Relaxed surfaces of Al2GaInSb4 (I-4)

Miller indices refer to the conventional cell with roughly a = 6.2 Å, c = 12.5 Å. A slab's termination, or an adsorbate's site, needn't be the most stable one. Unless it was free, the lattice is the bulk crystal's, which may come from another functional.

A (110) slab (6 Al, 3 Ga, 3 In and 12 Sb atoms), relaxed in r2SCAN+rVV10 with the first 8 atoms held:
24
Lattice="7.6351 0 0 -2.5527 7.1957 0 0 0 25.4523" pbc="T T F"
In 3.818 0 11.584
Sb 3.822 2.804 11.575
Al -1.276 3.598 11.584
Sb -1.377 6.254 11.594
Sb 0.037 2.659 13.696
Ga 0 0 13.787
Al 2.541 3.598 13.787
Sb 2.589 6.272 13.877
Sb -1.431 6.521 6.936
Sb 3.526 2.769 6.956
Al 3.442 0.258 7.727
In 5.995 3.844 7.68
Ga 2.587 3.568 9.326
Sb 2.616 6.241 9.289
Al -2.493 7.161 9.313
Sb 0.091 2.641 9.498
Sb -1.228 6.371 15.946
Sb 3.763 2.628 15.958
In -1.215 3.556 16.083
Al 1.322 7.16 16.079
Al 7.279 0.277 17.658
Ga 2.166 3.827 17.669
Sb 2.414 6.364 18.398
Sb -0.072 2.757 18.57

A (100) slab (8 Al, 4 Ga, 4 In and 16 Sb atoms), relaxed in r2SCAN+rVV10:
32
Lattice="6.2293 0 0 0 12.4728 0 0 0 26.684" pbc="T T F"
Sb 5.205 2.093 7.136
Sb 1.036 4.148 7.161
In 3.11 9.363 7.959
Al 3.133 3.116 8.582
Al 5.915 0.539 9.132
Ga 0.315 5.704 9.121
Sb 1.569 7.796 10.136
Sb 4.639 10.917 10.162
Sb 1.85 1.455 10.254
Sb 4.406 4.771 10.256
In 0.002 3.109 11.709
Al 6.228 9.355 11.674
Al 3.003 6.339 11.862
Ga 3.219 12.373 11.886
Sb 4.718 7.788 13.262
Sb 1.517 10.916 13.263
Sb 4.626 1.551 13.422
Sb 1.598 4.68 13.421
Al 0.111 0.102 14.822
Ga 6.125 6.136 14.798
Al 3.116 3.118 15.01
In 3.113 9.345 14.975
Sb 1.265 7.692 16.43
Sb 4.938 11.007 16.428
Sb 1.546 1.56 16.548
Sb 4.705 4.681 16.522
Al 3.429 6.776 17.552
Ga 2.8 11.941 17.563
Al 6.211 9.352 18.102
In 0.005 3.127 18.725
Sb 4.14 8.33 19.548
Sb 2.079 10.385 19.523

A (102) slab (10 Al, 5 Ga, 5 In and 20 Sb atoms), relaxed in r2SCAN+rVV10 with the first 8 atoms held:
40
Lattice="6.2293 0 0 0 17.6292 0 0 0 23.3233" pbc="T T F"
Sb 1.628 0.004 11.577
Sb 1.5 13.313 11.646
Al 3.115 2.206 11.657
Sb 1.615 4.399 11.746
Al 3.115 6.613 11.657
Sb 1.486 8.738 11.658
In 3.115 11.021 11.657
Ga 3.115 15.428 11.657
Sb 1.515 4.414 6.882
Sb 1.265 0.139 6.992
Sb 1.328 13.101 6.997
Sb 1.337 8.8 7.067
In 2.649 15.45 7.742
Ga 2.666 2.225 7.773
Al 2.665 6.625 7.756
Al 2.664 10.968 7.814
In 0.085 4.422 9.348
Ga 0.039 8.814 9.402
Sb 4.781 11.021 9.383
Al 0.073 13.223 9.359
Al 0.049 17.626 9.385
Sb 4.661 2.136 9.482
Sb 4.652 6.698 9.466
Sb 4.774 15.413 9.548
Sb 4.66 2.286 13.836
Sb 4.777 6.618 13.775
Sb 4.645 15.355 13.838
Ga 0.041 4.413 13.921
Sb 4.784 11.016 13.923
Al 0.05 13.238 13.921
In 0.084 0 13.964
Al 0.068 8.812 13.951
Ga 2.678 11.071 15.483
Al 2.658 15.423 15.55
Al 2.651 2.184 15.551
In 2.65 6.582 15.581
Sb 1.225 4.282 16.316
Sb 1.349 8.954 16.303
Sb 1.373 13.228 16.254
Sb 1.493 17.612 16.442

A (101) slab (12 Al, 6 Ga, 6 In and 24 Sb atoms), relaxed in r2SCAN+rVV10 with the first 22 atoms held:
48
Lattice="6.2293 0 0 0 13.9418 0 0 0 31.0589" pbc="T T F"
Ga 0 2.796 12.085
Ga 3.115 9.767 12.085
Sb 4.615 0.786 12.743
Sb 1.5 7.757 12.743
In 3.115 5.586 13.478
In 0 12.556 13.478
Sb 1.486 3.42 14.202
Sb 4.601 10.391 14.202
Al 3.115 1.404 14.872
Al 0 8.375 14.872
Sb 4.729 6.302 15.656
Sb 1.615 13.273 15.656
Al 0 4.194 16.265
Al 3.115 11.165 16.265
Sb 4.743 2.08 16.885
Sb 1.628 9.05 16.885
Ga 0 0.013 17.658
Ga 3.115 6.983 17.658
Sb 1.5 4.974 18.316
Sb 4.615 11.945 18.316
In 3.115 2.802 19.051
In 0 9.773 19.051
In 0.58 0.35 7.197
Sb 2.11 11.257 7.387
Sb 1.352 6.234 8.357
In 2.711 8.703 8.473
Sb 4.263 12.938 8.492
Al 0.073 11.3 9.33
Al 2.668 4.379 9.735
Sb 1.388 2.047 9.893
Sb 4.902 9.124 10.133
Al 0.085 6.932 10.622
Al 3.095 0.094 10.662
Sb 4.755 4.862 11.289
Sb 1.655 11.907 11.389
Sb 4.554 7.578 19.726
Sb 1.482 0.637 19.796
Al 6.164 5.589 20.433
Al 3.207 12.636 20.501
Sb 1.828 10.465 21.141
Sb 4.554 3.584 21.407
Al 5.797 1.22 21.53
Al 3.15 8.242 21.885
Ga 1.646 3.758 22.484
Ga 5.895 10.836 22.549
Sb 1.099 6.642 22.67
Sb 4.56 13.149 22.774
Sb 5.228 8.512 23.647
